Relaxed crystal structures

Sc4ON3 (P4/mmm), relaxed in r2SCAN:
{"group": "P4/mmm", "cell": {"a": 3.169, "c": 8.959}, "sites": [["O", "1a", 0, 0, 0], ["Sc", "1c", 0.5, 0.5, 0], ["Sc", "2g", 0, 0, 0.256], ["N", "2h", 0.5, 0.5, 0.2441], ["N", "1b", 0, 0, 0.5], ["Sc", "1d", 0.5, 0.5, 0.5]]}

Sc6N5F (C2/m), relaxed in r2SCAN:
{"group": "C2/m", "cell": {"a": 5.543, "b": 9.582, "c": 5.53, "beta": 109.63}, "sites": [["F", "2a", 0, 0, 0], ["N", "2d", 0, 0.5, 0.5], ["N", "4g", 0, 0.3329, 0], ["N", "4h", 0, 0.1646, 0.5], ["Sc", "4i", 0.2654, 0, 0.7345], ["Sc", "8j", 0.2635, 0.1771, 0.2576]]}

Sc5O2N3 (Immm), relaxed in r2SCAN:
{"group": "Immm", "cell": {"a": 3.165, "b": 15.873, "c": 4.468}, "sites": [["N", "2a", 0, 0, 0], ["O", "4g", 0, 0.2019, 0], ["N", "4g", 0, 0.3963, 0], ["Sc", "2c", 0.5, 0.5, 0], ["Sc", "4h", 0, 0.1951, 0.5], ["Sc", "4h", 0, 0.4046, 0.5]]}

Sc3ON2 (C2/m), relaxed in r2SCAN:
{"group": "C2/m", "cell": {"a": 5.482, "b": 9.495, "c": 5.483, "beta": 109.46}, "sites": [["N", "2a", 0, 0, 0], ["N", "2d", 0, 0.5, 0.5], ["O", "4g", 0, 0.3335, 0], ["N", "4h", 0, 0.1669, 0.5], ["Sc", "4i", 0.2423, 0, 0.745], ["Sc", "8j", 0.2495, 0.1638, 0.2575]]}

Sc3ON2 (P63/mmc), relaxed in r2SCAN:
{"group": "P6_3/mmc", "cell": {"a": 3.155, "c": 15.826}, "sites": [["Sc", "2a", 0, 0, 0], ["Sc", "4f", "1/3", "2/3", 0.1582], ["O", "2b", 0, 0, 0.25], ["N", "4f", "1/3", "2/3", 0.5855]]}
